Relaxed structures from a DFT study of dmap adsorbed on Ni/Si-terminated NiSi(111) precovered with 10.4 O per nm²

They can include metastable forms and reference structures, such as a clean host or a free molecule. Learned potentials proposed many of the starting structures, and made any amorphous part.

A slab (C5H12NNi42O13Si48), relaxed in rev-vdW-DF2 with the first 51 atoms held:
121
Lattice="12.2077 0 0 -3.6401 9.4845 0 0 0 27.5" pbc="T T F"
Si 10.925 0.632 6
Si 5.643 3.794 6
Si 0.36 6.955 6
Ni 10.224 2.833 6.214
Ni 4.942 5.995 6.214
Ni -0.341 9.156 6.214
Si 5.426 0.475 6.349
Si 0.144 3.637 6.349
Si 7.069 6.798 6.349
Si 1.746 1.488 6.425
Si 8.671 4.65 6.425
Si 3.389 7.811 6.425
Ni 3.874 2.291 6.56
Ni -1.409 5.453 6.56
Ni 5.516 8.614 6.56
Si 8.455 1.331 6.774
Si 3.172 4.492 6.774
Si -2.11 7.654 6.774
Ni 6.365 2.25 7.511
Ni 1.083 5.412 7.511
Ni 8.008 8.573 7.511
Ni -0.119 1.743 7.78
Ni 6.806 4.905 7.78
Ni 1.523 8.066 7.78
Si 9.998 2.662 8.517
Si 4.716 5.824 8.517
Si -0.567 8.985 8.517
Ni 2.372 1.702 8.731
Ni 9.297 4.863 8.731
Ni 4.015 8.025 8.731
Si 6.102 0.357 8.942
Si 4.499 2.505 8.866
Si 0.82 3.518 8.942
Si -0.783 5.667 8.866
Si 7.745 6.68 8.942
Si 6.142 8.828 8.866
Ni 8.229 1.16 9.077
Ni 2.947 4.321 9.077
Ni -2.336 7.483 9.077
Si 0.603 0.2 9.291
Si 7.528 3.361 9.291
Si 2.246 6.522 9.291
Ni 10.721 1.119 10.028
Ni 5.438 4.28 10.028
Ni 0.156 7.441 10.028
Ni 4.236 0.612 10.296
Ni -1.046 3.773 10.296
Ni 5.879 6.934 10.296
Si 2.147 1.531 11.033
Si 9.072 4.692 11.033
Si 3.789 7.854 11.033
Ni 1.38 3.712 11.242
Ni 8.367 6.882 11.224
Si 3.525 4.495 11.443
Si -0.122 5.543 11.379
Si -1.744 7.679 11.404
Si 6.88 8.726 11.403
Ni 0.44 0.007 11.502
Ni 6.704 0.555 11.498
Si 8.883 1.405 11.523
Si 5.153 2.268 11.507
Ni 7.33 3.164 11.495
Ni 2.05 6.319 11.565
Si 6.655 5.354 11.752
Si 1.312 8.53 11.786
Si -0.377 2.186 11.868
Ni 9.824 3.196 12.53
Ni 4.463 6.301 12.485
Ni -0.783 9.425 12.537
Ni 5.051 8.932 12.689
Ni 3.173 2.591 12.788
Ni 5.299 4.011 12.906
Ni -1.962 5.771 12.855
Ni 6.671 7.065 13.135
Ni 0.552 5.769 13.528
Ni 7.474 9.268 13.528
Si 1.249 3.517 13.592
Si 7.256 3.239 13.745
Si -0.968 7.484 13.823
Si 6.823 0.961 13.934
Si 2.749 6.298 14.034
Ni 1.045 8.36 13.959
Ni -0.61 2.142 14.113
Si 8.434 5.91 14.188
Si -1.02 4.299 14.302
Si 1.884 0.225 14.624
O 5.287 0.786 14.636
O 0.289 0.564 14.694
O 8.063 4.319 14.701
Si 4.033 1.929 14.769
O 2.485 7.66 14.868
Si 9.481 0.077 15.037
O 7.839 0.257 15.036
Si 4.774 4.563 15.039
O 3.242 5.177 15.156
O -1.631 8.132 15.211
Si 6.512 6.938 15.389
O 2.827 1.148 15.62
O 10.113 1.534 15.61
O 8.136 6.692 15.66
O 4.643 3.088 15.8
O 5.688 5.619 15.934
O 6.048 8.327 16.142
H 0.605 5.89 16.301
H 1.201 4.206 16.369
N -0.933 4.411 16.406
H 9.004 3.007 16.535
H -1.781 6.363 16.526
C 0.441 4.9 16.745
C 9.826 2.319 16.792
H -0.241 2.449 16.841
H 9.281 5.033 16.835
C -1.903 5.379 16.991
C -1.1 3.087 17.103
H 8.534 0.839 17.71
H 0.52 4.973 17.842
C 9.419 1.438 17.964
H -1.703 5.463 18.072
H 10.232 0.753 18.244
H -1.046 3.308 18.182
H 9.165 2.07 18.828

A slab (C5H12NNi42O13Si48), relaxed in rev-vdW-DF2 with the first 51 atoms held:
121
Lattice="12.2077 0 0 -3.6401 9.4845 0 0 0 27.5" pbc="T T F"
Si 10.925 0.632 6
Si 5.643 3.794 6
Si 0.36 6.955 6
Ni 10.224 2.833 6.214
Ni 4.942 5.995 6.214
Ni -0.341 9.156 6.214
Si 5.426 0.475 6.349
Si 0.144 3.637 6.349
Si 7.069 6.798 6.349
Si 1.746 1.488 6.425
Si 8.671 4.65 6.425
Si 3.389 7.811 6.425
Ni 3.874 2.291 6.56
Ni -1.409 5.453 6.56
Ni 5.516 8.614 6.56
Si 8.455 1.331 6.774
Si 3.172 4.492 6.774
Si -2.11 7.654 6.774
Ni 6.365 2.25 7.511
Ni 1.083 5.412 7.511
Ni 8.008 8.573 7.511
Ni -0.119 1.743 7.78
Ni 6.806 4.905 7.78
Ni 1.523 8.066 7.78
Si 9.998 2.662 8.517
Si 4.716 5.824 8.517
Si -0.567 8.985 8.517
Ni 2.372 1.702 8.731
Ni 9.297 4.863 8.731
Ni 4.015 8.025 8.731
Si 6.102 0.357 8.942
Si 4.499 2.505 8.866
Si 0.82 3.518 8.942
Si -0.783 5.667 8.866
Si 7.745 6.68 8.942
Si 6.142 8.828 8.866
Ni 8.229 1.16 9.077
Ni 2.947 4.321 9.077
Ni -2.336 7.483 9.077
Si 0.603 0.2 9.291
Si 7.528 3.361 9.291
Si 2.246 6.522 9.291
Ni 10.721 1.119 10.028
Ni 5.438 4.28 10.028
Ni 0.156 7.441 10.028
Ni 4.236 0.612 10.296
Ni -1.046 3.773 10.296
Ni 5.879 6.934 10.296
Si 2.147 1.531 11.033
Si 9.072 4.692 11.033
Si 3.789 7.854 11.033
Ni 6.681 0.559 11.195
Ni 8.315 6.83 11.311
Si 8.795 1.339 11.405
Si 5.211 2.381 11.384
Ni 1.45 3.768 11.373
Si -0.185 5.555 11.379
Si 3.605 4.457 11.52
Si -1.727 7.729 11.46
Si 6.834 8.545 11.49
Ni -3.207 9.446 11.51
Ni 7.295 3.18 11.611
Ni 2.029 6.336 11.574
Si -0.192 2.216 11.813
Si 6.561 5.383 11.79
Si 1.378 8.602 11.852
Ni 9.715 3.116 12.444
Ni 4.524 6.338 12.441
Ni -0.678 9.424 12.546
Ni 3.438 2.398 12.745
Ni 10.687 0.778 12.779
Ni -2.096 5.861 12.762
Ni 4.893 9 12.82
Ni -0.335 3.98 13.167
Ni 0.048 7.075 13.171
Ni 5.348 4.238 13.411
Si 1.473 5.177 13.448
Ni 5.888 1.903 13.539
Si 8.171 6.045 13.816
Si 7.751 3.1 13.91
Si 3.295 7.553 13.855
Ni 1.421 8.874 14.08
Si -0.068 0.448 14.522
Si 7.044 0.356 14.48
O 9.161 2.454 14.585
Si 3.649 3.676 14.604
O 6.949 6.898 14.616
O 7.87 4.6 14.652
O -2.883 8.493 14.714
Si 9.521 0.807 14.766
Si 2.722 1.417 14.789
O 2.427 4.814 14.76
Si -1.195 5.611 14.764
Si 5.586 5.93 14.802
Si -1.243 8.17 14.778
O 1.078 1.553 14.949
O -0.681 4.169 15.165
O 4.254 6.921 15.411
O -0.496 9.451 15.552
O 8.198 0.37 15.728
O 10.895 0.521 15.657
O 3.382 2.581 15.829
O -1.219 6.857 15.853
H 5.668 3.396 16.642
H 1.939 6.304 16.741
H 7.364 3.957 16.799
N 5.917 5.509 16.8
H 2.094 8.088 16.756
H 7.913 6.218 16.948
C 3.983 7.025 16.862
C 6.335 4.115 17.133
H 6.687 7.493 17.105
H 3.932 4.894 17.18
C 2.505 7.15 17.156
H 4.522 7.924 17.196
C 4.581 5.751 17.422
C 6.929 6.456 17.366
H 6.276 3.982 18.225
H 2.365 7.166 18.248
H 4.686 5.805 18.518
H 6.952 6.332 18.46

A slab (C5H12NNi42O13Si48), relaxed in rev-vdW-DF2 with the first 51 atoms held:
121
Lattice="12.2077 0 0 -3.6401 9.4845 0 0 0 27.5" pbc="T T F"
Si 10.925 0.632 6
Si 5.643 3.794 6
Si 0.36 6.955 6
Ni 10.224 2.833 6.214
Ni 4.942 5.995 6.214
Ni -0.341 9.156 6.214
Si 5.426 0.475 6.349
Si 0.144 3.637 6.349
Si 7.069 6.798 6.349
Si 1.746 1.488 6.425
Si 8.671 4.65 6.425
Si 3.389 7.811 6.425
Ni 3.874 2.291 6.56
Ni -1.409 5.453 6.56
Ni 5.516 8.614 6.56
Si 8.455 1.331 6.774
Si 3.172 4.492 6.774
Si -2.11 7.654 6.774
Ni 6.365 2.25 7.511
Ni 1.083 5.412 7.511
Ni 8.008 8.573 7.511
Ni -0.119 1.743 7.78
Ni 6.806 4.905 7.78
Ni 1.523 8.066 7.78
Si 9.998 2.662 8.517
Si 4.716 5.824 8.517
Si -0.567 8.985 8.517
Ni 2.372 1.702 8.731
Ni 9.297 4.863 8.731
Ni 4.015 8.025 8.731
Si 6.102 0.357 8.942
Si 4.499 2.505 8.866
Si 0.82 3.518 8.942
Si -0.783 5.667 8.866
Si 7.745 6.68 8.942
Si 6.142 8.828 8.866
Ni 8.229 1.16 9.077
Ni 2.947 4.321 9.077
Ni -2.336 7.483 9.077
Si 0.603 0.2 9.291
Si 7.528 3.361 9.291
Si 2.246 6.522 9.291
Ni 10.721 1.119 10.028
Ni 5.438 4.28 10.028
Ni 0.156 7.441 10.028
Ni 4.236 0.612 10.296
Ni -1.046 3.773 10.296
Ni 5.879 6.934 10.296
Si 2.147 1.531 11.033
Si 9.072 4.692 11.033
Si 3.789 7.854 11.033
Ni 1.433 3.726 11.196
Ni 8.41 6.913 11.225
Ni 6.707 0.578 11.346
Si 5.155 2.388 11.338
Si 8.839 1.371 11.374
Si 3.521 4.589 11.405
Si 0.008 5.511 11.416
Si 6.913 8.665 11.449
Ni 2.075 6.355 11.493
Ni -3.194 9.467 11.538
Ni 7.347 3.207 11.644
Si -1.687 7.663 11.63
Si -0.302 2.18 11.763
Si 1.338 8.589 11.841
Si 6.784 5.556 12.097
Ni 4.602 6.292 12.386
Ni 2.928 0.019 12.579
Ni 9.826 3.063 12.596
Ni -1.878 5.557 12.627
Ni 3.213 2.698 12.717
Ni 5.042 8.814 12.756
Ni 5.271 4.043 12.962
Ni 0.071 7.11 13.066
Ni 5.289 1.609 13.48
Si 1.247 3.109 13.512
Ni 7.357 8.939 13.69
Si 6.973 0.223 13.831
Si 9.498 1.164 13.833
Si 7.172 2.994 13.928
Ni -0.595 1.799 13.962
Ni 1.35 8.902 14.245
Si -1.12 4.152 14.279
Si 5.085 7.2 14.347
Si 7.595 5.785 14.358
O 0.54 4.281 14.473
Si 3.757 3.719 14.627
O 1.436 7.032 14.575
Si -1.772 9.202 14.605
O 0.28 0.213 14.656
O 7.987 1.583 14.71
Si -2.336 6.243 14.723
O 7.471 4.221 15.016
O 6.528 6.83 15.123
O -1.866 7.683 15.324
O 2.966 4.901 15.421
Si 4.238 1.11 15.599
O -1.727 4.955 15.627
Si 2.525 6.446 15.621
O 3.979 7.253 15.575
O 2.695 0.546 15.81
O 4.132 2.744 15.921
H 0.321 7.849 16.616
H 6.892 1.564 16.917
H 2.764 8.831 17.005
O 1.909 6.601 17.139
N 4.969 0.797 17.438
C 1.009 7.674 17.462
H 5.743 2.781 17.552
C 6.105 1.755 17.658
C 1.903 8.911 17.683
H 3.022 0.479 18.233
H 3.589 2.167 18.272
C 3.887 1.122 18.417
H -0.321 6.292 18.415
H 6.509 1.593 18.668
C 0.204 7.224 18.669
H 2.295 8.904 18.716
H -0.548 7.968 18.961
H 4.273 0.973 19.436
H 0.87 7.033 19.524

A slab (Ni42O12Si48), relaxed in rev-vdW-DF2 with the first 51 atoms held:
102
Lattice="12.2077 0 0 -3.6401 9.4845 0 0 0 27.5" pbc="T T F"
Si 10.925 0.632 6
Si 5.643 3.794 6
Si 0.36 6.955 6
Ni 10.224 2.833 6.214
Ni 4.942 5.995 6.214
Ni -0.341 9.156 6.214
Si 5.426 0.475 6.349
Si 0.144 3.637 6.349
Si 7.069 6.798 6.349
Si 1.746 1.488 6.425
Si 8.671 4.65 6.425
Si 3.389 7.811 6.425
Ni 3.874 2.291 6.56
Ni -1.409 5.453 6.56
Ni 5.516 8.614 6.56
Si 8.455 1.331 6.774
Si 3.172 4.492 6.774
Si -2.11 7.654 6.774
Ni 6.365 2.25 7.511
Ni 1.083 5.412 7.511
Ni 8.008 8.573 7.511
Ni -0.119 1.743 7.78
Ni 6.806 4.905 7.78
Ni 1.523 8.066 7.78
Si 9.998 2.662 8.517
Si 4.716 5.824 8.517
Si -0.567 8.985 8.517
Ni 2.372 1.702 8.731
Ni 9.297 4.863 8.731
Ni 4.015 8.025 8.731
Si 6.102 0.357 8.942
Si 4.499 2.505 8.866
Si 0.82 3.518 8.942
Si -0.783 5.667 8.866
Si 7.745 6.68 8.942
Si 6.142 8.828 8.866
Ni 8.229 1.16 9.077
Ni 2.947 4.321 9.077
Ni -2.336 7.483 9.077
Si 0.603 0.2 9.291
Si 7.528 3.361 9.291
Si 2.246 6.522 9.291
Ni 10.721 1.119 10.028
Ni 5.438 4.28 10.028
Ni 0.156 7.441 10.028
Ni 4.236 0.612 10.296
Ni -1.046 3.773 10.296
Ni 5.879 6.934 10.296
Si 2.147 1.531 11.033
Si 9.072 4.692 11.033
Si 3.789 7.854 11.033
Ni 1.418 3.715 11.212
Ni 8.35 6.9 11.212
Ni 6.704 0.532 11.261
Si 3.555 4.488 11.439
Si -0.101 5.542 11.397
Si -1.748 7.709 11.405
Ni 0.398 0.006 11.536
Si 8.856 1.359 11.526
Si 5.18 2.268 11.477
Ni 7.337 3.131 11.497
Si 6.817 8.735 11.514
Ni 2.072 6.303 11.564
Si -0.344 2.198 11.84
Si 6.684 5.376 11.781
Si 1.321 8.522 11.775
Ni 4.518 6.286 12.44
Ni 9.837 3.164 12.481
Ni -0.782 9.437 12.571
Ni 3.222 2.576 12.761
Ni -1.963 5.802 12.787
Ni 4.854 8.999 12.835
Ni 5.348 3.985 12.903
Ni 6.737 7.064 13.254
Si 1.335 3.565 13.575
Ni 0.596 5.796 13.573
Ni 7.279 9.424 13.687
Si 7.276 3.133 13.754
Si -0.929 7.48 13.858
Si 2.806 6.358 14.007
Ni 1.125 8.348 13.969
Ni -0.469 2.197 14.068
Si -1.04 4.282 14.147
Si 7.035 0.861 14.306
Si 8.534 5.812 14.284
O 5.359 0.723 14.639
O 8.141 4.208 14.648
O 2.84 7.866 14.629
Si 1.78 0.174 14.668
Si 4.037 1.82 14.734
O 0.208 0.598 14.803
Si 4.763 4.481 15.042
Si 5.549 9.138 15.045
O 3.309 5.271 15.147
O -1.739 8.074 15.182
Si 6.611 6.707 15.514
O 2.831 1.048 15.582
O 7.989 0.592 15.678
O 4.565 3.008 15.761
O 8.229 6.498 15.798
O 5.777 5.383 15.977
O 5.948 8.049 16.215
